Relaxed point defects in Ca2SiO4 (Pnma)

Each is one defect in a periodic cell, named by the atoms that it adds and removes. Nearby atoms may have rearranged, and its site needn't be the most stable one. Unless it was free, the lattice is the bulk crystal's, which may come from another functional.

One interstitial Na atom (Ca32NaO64Si16), relaxed in r2SCAN with the lattice free:
113
Lattice="0.0013 6.7388 10.1756 0.0027 0 20.3512 11.2616 -13.4775 -10.1741" pbc="T T T"
Si 10.156 -11.795 -7.26
O 9.437 -10.478 -6.585
O 10.2 -11.795 -3.8
Ca 8.776 -8.449 -2.484
Si 10.175 -11.795 -2.176
O 9.447 -10.484 -1.497
O 6.05 -5.056 -1.049
O 3.791 -3.741 -1.037
Si 4.535 -5.056 -0.39
Ca 11.202 -6.742 0.033
Ca 8.066 -5.056 0.039
O 7.445 -7.115 1.021
O 4.582 -5.056 1.242
O 10.308 -11.795 1.284
O 10.822 -8.446 1.52
O 1.807 -0.374 1.522
Ca 5.638 -6.747 2.521
Ca 5.638 -3.366 2.521
Ca 8.788 -8.403 2.574
Si 10.198 -11.795 2.904
O 9.409 -10.494 3.529
O 0.425 1.683 3.539
O 9.438 -6.373 3.591
O 6.686 -1.709 3.822
O 6.095 -5.056 4.048
O 3.788 -3.772 4.052
O 3.799 0.365 4.052
Si 4.601 -5.056 4.701
Ca 3.164 -1.675 5.022
Ca 11.022 -10.01 5.088
Ca 8.13 -5.056 5.142
Ca 0.047 0.022 5.103
Ca 0.047 3.343 5.103
Si 6.722 -1.705 5.449
O 7.443 -7.094 6.13
O 7.443 -3.018 6.13
O 5.197 -1.699 6.098
O 4.518 -5.056 6.33
O 10.156 -11.795 6.375
O 1.889 -0.482 6.617
O 10.83 -8.402 6.651
Ca 5.629 -3.376 7.628
Ca 5.618 -0.01 7.619
Ca 2.466 1.683 7.552
Ca 8.777 -8.402 7.692
Si 10.123 -11.795 8.006
O 0.446 1.683 8.632
O 9.394 -10.477 8.663
O 9.449 -6.367 8.679
O 6.667 -1.695 8.91
O 1.087 5.145 8.89
O 3.793 0.368 9.139
O 6.102 -5.056 9.151
O 3.845 -3.748 9.194
Si 4.608 -5.056 9.849
Ca 3.165 -1.693 10.145
Ca 0.025 -0.02 10.137
Ca 0.025 3.385 10.137
Ca 11.203 -10.109 10.208
Ca 8.128 -5.056 10.24
Si 6.713 -1.695 10.536
O 7.456 -7.112 11.202
O 7.456 -3.001 11.202
O 5.197 -1.691 11.204
O 10.158 -11.795 11.463
O 4.63 -5.056 11.468
O 10.824 -8.405 11.696
O 1.825 -0.376 11.678
O 1.825 3.742 11.678
Si 1.078 5.047 12.358
Ca 2.474 1.683 12.51
Ca 8.789 -8.448 12.75
Ca 5.646 -6.746 12.734
Ca 5.646 -3.366 12.734
O 9.41 -6.357 13.705
O 0.435 1.683 13.829
O 6.688 -1.664 13.998
O 1.037 5.027 13.985
O 6.05 -5.056 14.243
O 3.801 -3.738 14.227
O 3.789 0.399 14.227
Si 4.526 -5.056 14.894
Ca 3.165 -1.699 15.198
Ca 11.023 -6.841 15.264
Ca 8.051 -5.056 15.293
Na 2.083 1.683 15.39
Si 6.724 -1.669 15.625
O 7.468 -7.129 16.279
O 7.468 -2.984 16.279
O 5.198 -1.675 16.273
O 4.575 -5.056 16.52
O 1.744 -0.241 16.733
O 1.744 3.606 16.733
O 10.831 -8.449 16.826
Si 1.101 4.969 17.438
Ca 5.62 -3.363 17.794
Ca 5.63 0.002 17.803
Ca 2.439 1.683 18.058
O 9.395 -6.374 18.838
O 0.371 1.683 18.867
O 6.668 -1.678 19.085
O 1.089 4.959 19.065
O 3.847 0.375 19.37
Ca 3.166 -1.68 20.321
Si 6.714 -1.679 20.712
O 7.447 -2.997 21.372
O 5.198 -1.682 21.379
O 1.81 3.74 21.873
Si 1.08 5.057 22.533
Ca 2.462 1.683 22.851
O 1.038 5.077 24.161
O 1.892 3.847 26.968
Si 1.102 5.135 27.614
